Relaxed structures: ZnIrF6

One point defect at a time was put into ZnIrF6: Ir-on-Zn antisite; Zn-on-Ir antisite; Cu interstitial. The perfect cell has 32 atoms. Its lattice was held, and the atoms relaxed.

A neutral Ir-on-Zn antisite in ZnIrF6 (R-3), 32-atom cell, spin-polarized, relaxed in r2SCAN:
{"group": "R-3", "cell": {"a": 9.995, "c": 13.792}, "sites": [["F", "18f", 0.002, 0.1652, 0.9153], ["F", "18f", 0.0024, 0.8234, 0.7522], ["F", "18f", 0.0066, 0.3261, 0.7491], ["F", "18f", 0.0078, 0.846, 0.4175], ["Ir", "3a", 0, 0, 0], ["Ir", "3b", 0, 0, 0.5], ["Ir", "9d", 0, 0.5, 0.5], ["Zn", "9e", 0, 0.5, 0]]}

A neutral Ir-on-Zn antisite in ZnIrF6 (R-3), 32-atom cell, spin-polarized, relaxed in PBEsol:
{"group": "R-3", "cell": {"a": 10.071, "c": 13.742}, "sites": [["F", "18f", 0.0031, 0.8223, 0.7518], ["F", "18f", 0.0068, 0.1651, 0.9148], ["F", "18f", 0.0073, 0.3254, 0.7484], ["F", "18f", 0.0096, 0.8476, 0.4181], ["Ir", "3a", 0, 0, 0], ["Ir", "3b", 0, 0, 0.5], ["Ir", "9d", 0, 0.5, 0.5], ["Zn", "9e", 0, 0.5, 0]]}

A neutral Zn-on-Ir antisite in ZnIrF6 (R-3), 32-atom cell, spin-polarized, relaxed in r2SCAN:
{"group": "R-3", "cell": {"a": 9.995, "c": 13.792}, "sites": [["F", "18f", 0.0033, 0.6542, 0.5814], ["F", "18f", 0.0115, 0.1711, 0.9148], ["F", "18f", 0.0158, 0.8384, 0.7532], ["F", "18f", 0.0281, 0.8493, 0.4149], ["Ir", "9d", 0, 0.5, 0.5], ["Zn", "3a", 0, 0, 0], ["Zn", "3b", 0, 0, 0.5], ["Zn", "9e", 0, 0.5, 0]]}

A neutral Zn-on-Ir antisite in ZnIrF6 (R-3), 32-atom cell, spin-polarized, relaxed in PBEsol:
{"group": "R-3", "cell": {"a": 10.071, "c": 13.742}, "sites": [["F", "18f", 0.0032, 0.6545, 0.5801], ["F", "18f", 0.0137, 0.1721, 0.9152], ["F", "18f", 0.0155, 0.837, 0.7533], ["F", "18f", 0.03, 0.8516, 0.4144], ["Ir", "9d", 0, 0.5, 0.5], ["Zn", "3a", 0, 0, 0], ["Zn", "3b", 0, 0, 0.5], ["Zn", "9e", 0, 0.5, 0]]}

A neutral Cu interstitial in ZnIrF6 (R-3), 32-atom cell, spin-polarized, relaxed in r2SCAN:
{"group": "R3", "cell": {"a": 9.995, "c": 13.792}, "sites": [["Cu", "3a", 0, 0, 0.195], ["F", "9b", 0.0007, 0.8422, 0.9092], ["F", "9b", 0.0059, 0.6809, 0.7413], ["F", "9b", 0.0073, 0.3495, 0.9128], ["F", "9b", 0.0205, 0.1747, 0.4093], ["F", "9b", 0.1576, 0.6797, 0.9148], ["F", "9b", 0.1591, 0.0067, 0.0868], ["F", "9b", 0.168, 0.0062, 0.7378], ["F", "9b", 0.1701, 0.674, 0.2414], ["Ir", "3a", 0, 0, 0.9937], ["Ir", "9b", 0.1616, 0.8245, 0.3267], ["Zn", "3a", 0, 0, 0.4943], ["Zn", "9b", 0.023, 0.503, 0.4921]]}

A neutral Cu interstitial in ZnIrF6 (R-3), 32-atom cell, spin-polarized, relaxed in PBEsol:
{"group": "R3", "cell": {"a": 10.071, "c": 13.742}, "sites": [["Cu", "3a", 0, 0, 0.7133], ["F", "9b", 0.004, 0.8454, 0.4261], ["F", "9b", 0.0048, 0.6828, 0.2574], ["F", "9b", 0.0078, 0.3234, 0.7598], ["F", "9b", 0.0205, 0.1733, 0.9231], ["F", "9b", 0.1533, 0.6744, 0.4289], ["F", "9b", 0.1592, 0.0081, 0.6005], ["F", "9b", 0.1699, 0.1612, 0.091], ["F", "9b", 0.1707, 0.4955, 0.9205], ["Ir", "3a", 0, 0, 0.5098], ["Ir", "9b", 0.1627, 0.8258, 0.8417], ["Zn", "3a", 0, 0, 0.0096], ["Zn", "9b", 0.0214, 0.503, 0.0067]]}
